Relaxed surfaces of Fe6CoPt2 (I4/mmm)

Miller indices refer to the conventional cell with roughly a = 2.8 Å, c = 28.3 Å. A slab's termination, or an adsorbate's site, needn't be the most stable one. Unless it was free, the lattice is the bulk crystal's, which may come from another functional.

A (109) slab (5 Co, 30 Fe and 10 Pt atoms, net moment 103.3 μB), relaxed in r2SCAN:
45
Lattice="2.8647 0 0 -1.4324 18.9614 0 0 0 22.926" pbc="T T F"
Fe 1.432 8.967 6.884
Fe 0 6.825 7.003
Fe 0 2.402 7.128
Pt 1.432 4.632 7.172
Pt 0 11.17 7.219
Fe 1.432 13.316 7.346
Fe 1.432 0.319 7.491
Fe 0 15.361 7.55
Co 1.432 17.318 7.66
Fe 1.432 6.815 9.006
Pt 0 8.997 9.079
Pt 1.432 2.581 9.31
Fe 0 4.8 9.292
Fe 1.432 11.224 9.326
Fe 0 13.254 9.444
Fe 0 0.407 9.524
Co 1.432 15.241 9.532
Fe 0 17.268 9.569
Pt 0 6.913 11.219
Fe 1.432 9.083 11.292
Fe 1.432 4.675 11.377
Fe 0 11.118 11.393
Fe 0 2.601 11.549
Co 1.432 13.118 11.463
Fe 0 15.119 11.533
Fe 1.432 17.154 11.634
Pt 1.432 0.363 11.707
Fe 1.432 6.868 13.402
Fe 0 8.969 13.357
Co 1.432 10.996 13.394
Fe 0 12.983 13.482
Fe 1.432 2.476 13.634
Pt 0 4.695 13.616
Fe 1.432 15.012 13.6
Pt 0 17.239 13.847
Fe 0 0.46 13.92
Co 1.432 8.919 15.266
Fe 0 6.957 15.435
Fe 0 10.876 15.376
Fe 1.432 12.921 15.58
Pt 0 15.067 15.707
Pt 0 2.644 15.754
Fe 1.432 4.874 15.798
Fe 1.432 0.45 15.923
Fe 1.432 17.27 16.042

A (107) slab (10 Co, 60 Fe and 20 Pt atoms, net moment 208.8 μB), relaxed in r2SCAN:
90
Lattice="2.8647 0 0 0 34.286 0 0 0 25.8382" pbc="T T F"
Co 0 0.382 7.508
Fe 0 15.52 7.734
Fe 0 30.67 7.713
Fe 1.432 32.725 7.69
Fe 1.432 9.102 7.804
Fe 1.432 13.462 7.767
Fe 0 26.295 7.846
Pt 0 11.32 7.916
Pt 1.432 28.523 7.876
Fe 0 6.992 8.092
Fe 1.432 24.195 8.236
Pt 1.432 4.824 8.492
Pt 0 22.032 8.602
Fe 1.432 19.807 8.736
Fe 0 2.606 8.753
Fe 0 17.738 9.231
Fe 1.432 0.608 9.376
Co 1.432 15.713 9.612
Co 0 32.87 9.646
Fe 0 13.708 9.837
Fe 1.432 30.885 9.802
Pt 0 9.367 9.986
Fe 1.432 11.644 9.999
Pt 1.432 26.598 10.019
Fe 0 28.844 9.955
Fe 1.432 7.161 10.074
Fe 0 24.419 10.245
Fe 0 5.157 10.591
Fe 1.432 22.407 10.688
Pt 0 20.159 10.898
Pt 1.432 2.964 10.994
Fe 1.432 17.985 11.238
Fe 0 0.824 11.425
Fe 0 15.908 11.609
Fe 1.432 33.047 11.633
Co 1.432 13.888 11.826
Co 0 31.024 11.807
Fe 1.432 29.009 12.012
Fe 0 11.878 12.051
Fe 1.432 9.805 12.17
Fe 0 26.951 12.209
Pt 0 7.599 12.253
Pt 1.432 24.762 12.437
Fe 1.432 5.389 12.663
Fe 0 22.541 12.732
Fe 1.432 20.511 13.106
Fe 0 3.377 13.175
Pt 0 18.29 13.401
Pt 1.432 1.166 13.585
Fe 1.432 16.1 13.629
Fe 0 33.246 13.668
Fe 0 14.043 13.826
Fe 1.432 31.173 13.787
Co 1.432 12.027 14.031
Co 0 29.163 14.013
Fe 0 10.005 14.205
Fe 1.432 27.144 14.229
Fe 1.432 7.941 14.413
Fe 0 25.067 14.6
Pt 0 5.801 14.844
Pt 1.432 22.892 14.94
Fe 1.432 3.608 15.247
Fe 0 20.644 15.15
Fe 1.432 18.632 15.593
Fe 0 1.604 15.764
Pt 0 16.453 15.819
Fe 0 31.408 15.839
Fe 1.432 14.208 15.883
Pt 1.432 33.684 15.852
Fe 0 12.166 16.036
Fe 1.432 29.344 16.001
Co 1.432 10.182 16.192
Co 0 27.338 16.226
Fe 0 8.157 16.462
Fe 1.432 25.313 16.607
Fe 1.432 6.16 17.085
Fe 0 23.245 17.103
Pt 1.432 21.019 17.236
Pt 0 3.941 17.346
Fe 0 18.857 17.603
Fe 1.432 1.773 17.747
Pt 1.432 31.732 17.922
Pt 0 14.529 17.962
Fe 1.432 16.756 17.992
Fe 0 33.95 18.034
Fe 0 10.326 18.148
Fe 1.432 12.381 18.126
Fe 1.432 27.531 18.105
Fe 0 29.589 18.071
Co 1.432 8.383 18.33

A (105) slab (4 Co, 24 Fe and 8 Pt atoms, net moment 83.7 μB), relaxed in r2SCAN:
36
Lattice="2.8647 0 0 -1.4324 15.641 0 0 0 24.4862" pbc="T T F"
Fe 1.432 6.893 7.256
Pt 0 4.734 7.558
Fe 1.432 2.488 7.779
Fe 0 11.3 8.195
Fe 0 0.42 8.388
Co 1.432 9.328 8.624
Fe 0 7.407 9.12
Pt 0 13.952 9.08
Fe 1.432 5.348 9.568
Pt 0 3.082 9.868
Fe 1.432 11.916 10.002
Fe 1.432 0.878 10.313
Fe 0 9.844 10.52
Co 1.432 7.86 11.054
Fe 1.432 14.617 11.196
Fe 0 5.892 11.532
Fe 1.432 3.842 11.977
Pt 0 12.551 12.109
Pt 0 1.679 12.377
Fe 1.432 10.388 12.509
Fe 0 8.338 12.954
Fe 0 15.254 13.29
Co 1.432 6.369 13.432
Fe 0 4.385 13.966
Fe 1.432 13.352 14.173
Fe 1.432 2.313 14.484
Pt 0 11.148 14.618
Fe 1.432 8.882 14.919
Pt 0 0.277 15.407
Fe 0 6.822 15.366
Co 1.432 4.901 15.862
Fe 0 13.809 16.099
Fe 0 2.929 16.291
Fe 1.432 11.742 16.708
Pt 0 9.496 16.929
Fe 1.432 7.337 17.23

A (103) slab (4 Co, 24 Fe and 8 Pt atoms, net moment 83.7 μB), relaxed in r2SCAN:
36
Lattice="2.8647 0 0 -1.4324 14.5538 0 0 0 24.3406" pbc="T T F"
Fe 0 5.23 7.121
Fe 1.432 0.357 7.366
Fe 1.432 10.263 7.365
Pt 1.432 3.12 7.731
Pt -0.001 8.144 7.902
Co 1.432 13.051 8.177
Fe 1.432 6.107 8.791
Fe 0 1.291 9.021
Fe -0.001 11.26 9.036
Fe 0 4.158 9.679
Fe 1.432 9.279 9.784
Fe 0 13.916 9.933
Pt 0 7.226 10.686
Co 1.432 12.089 10.864
Pt 1.432 2.307 10.961
Fe 1.432 5.128 11.512
Fe 0 10.245 11.667
Fe 0 0.263 11.785
Fe 1.432 8.37 12.556
Fe 0 12.942 12.674
Fe 0 3.505 12.828
Pt 0 6.326 13.38
Co 1.433 11.097 13.477
Pt 1.433 1.407 13.655
Fe 0 9.271 14.407
Fe 1.433 13.908 14.556
Fe 1.432 4.475 14.661
Fe 1.433 7.342 15.319
Fe 0.001 11.927 15.304
Fe 0 2.526 15.549
Co 1.433 10.136 16.163
Pt 1.433 0.489 16.438
Pt 0 5.513 16.61
Fe 0 8.276 16.975
Fe 1.433 12.924 16.976
Fe 1.433 3.403 17.22

A (110) slab (6 Co, 36 Fe and 12 Pt atoms, net moment 124 μB), relaxed in r2SCAN:
54
Lattice="4.0514 0 0 -2.0257 13.905 0 0 0 24.3484" pbc="T T F"
Fe 0 2.946 7.041
Fe 0 6.16 6.985
Fe 2.026 7.745 6.985
Fe 2.026 10.959 7.041
Co 0 0 7.197
Fe 2.026 1.419 7.172
Pt 2.026 4.533 7.159
Pt 0 9.372 7.159
Fe 0 12.487 7.172
Fe 2.026 6.277 9.027
Fe 0 7.628 9.027
Fe 0 1.426 9.123
Fe 2.026 2.891 9.128
Fe 0 11.014 9.128
Fe 2.026 12.479 9.123
Co 2.026 0 9.156
Pt 0 4.559 9.159
Pt 2.026 9.346 9.159
Fe 0 6.275 11.134
Fe 2.026 7.63 11.134
Co 0 0 11.161
Fe 2.026 1.409 11.166
Fe 0 2.896 11.168
Pt 2.026 4.584 11.162
Pt 0 9.321 11.162
Fe 2.026 11.009 11.168
Fe 0 12.496 11.166
Co 2.026 0 13.187
Fe 0 1.409 13.182
Fe 2.026 2.896 13.18
Pt 0 4.584 13.187
Fe 2.026 6.275 13.214
Fe 0 7.63 13.214
Pt 2.026 9.321 13.187
Fe 0 11.009 13.18
Fe 2.026 12.496 13.182
Co 0 0 15.193
Fe 2.026 1.426 15.226
Fe 0 2.891 15.22
Pt 2.026 4.559 15.189
Pt 0 9.346 15.189
Fe 2.026 11.014 15.22
Fe 0 12.479 15.226
Fe 0 6.277 15.321
Fe 2.026 7.628 15.321
Co 2.026 0 17.151
Fe 0 1.419 17.176
Pt 0 4.533 17.189
Pt 2.026 9.372 17.189
Fe 2.026 12.487 17.176
Fe 2.026 2.946 17.307
Fe 0 10.959 17.307
Fe 2.026 6.16 17.363
Fe 0 7.745 17.363

A (112) slab (6 Co, 36 Fe and 12 Pt atoms, net moment 124.5 μB), relaxed in r2SCAN:
54
Lattice="4.0514 0 0 0 14.0518 0 0 0 26.0455" pbc="T T F"
Fe 0 7.582 7.125
Pt 2.026 9.083 7.496
Fe 0 10.678 7.56
Fe 2.026 12.123 7.887
Co 0 13.502 8.141
Fe 2.026 0.83 8.299
Fe 0 2.312 8.373
Fe 0 5.418 8.629
Pt 2.026 3.85 8.697
Fe 2.026 6.898 8.917
Pt 0 8.683 9.4
Fe 2.026 10.367 9.652
Fe 0 11.809 9.825
Co 2.026 13.205 10.062
Fe 0 0.567 10.246
Fe 2.026 2.003 10.47
Pt 0 3.629 10.704
Fe 2.026 5.293 10.835
Fe 0 6.63 10.967
Pt 2.026 8.307 11.316
Fe 0 10.02 11.619
Fe 2.026 11.507 11.837
Co 0 12.896 12.03
Fe 2.026 0.239 12.25
Fe 0 1.723 12.485
Pt 2.026 3.398 12.743
Fe 0 5.05 12.925
Fe 2.026 6.373 13.121
Pt 0 8.025 13.302
Fe 2.026 9.701 13.561
Fe 0 11.185 13.796
Co 2.026 12.579 14.015
Fe 0 13.969 14.209
Fe 2.026 1.403 14.427
Pt 0 3.117 14.729
Fe 2.026 4.793 15.078
Fe 0 6.131 15.21
Pt 2.026 7.795 15.342
Fe 0 9.421 15.576
Fe 2.026 10.857 15.799
Co 0 12.27 15.984
Fe 2.026 13.666 16.221
Fe 0 1.057 16.394
Pt 2.026 2.74 16.645
Fe 0 4.526 17.128
Pt 0 7.573 17.349
Fe 2.026 6.005 17.417
Fe 2.026 9.112 17.672
Fe 0 10.593 17.746
Co 2.026 11.973 17.905
Fe 0 13.353 18.159
Fe 2.026 0.746 18.486
Pt 0 2.341 18.55
Fe 2.026 3.842 18.92
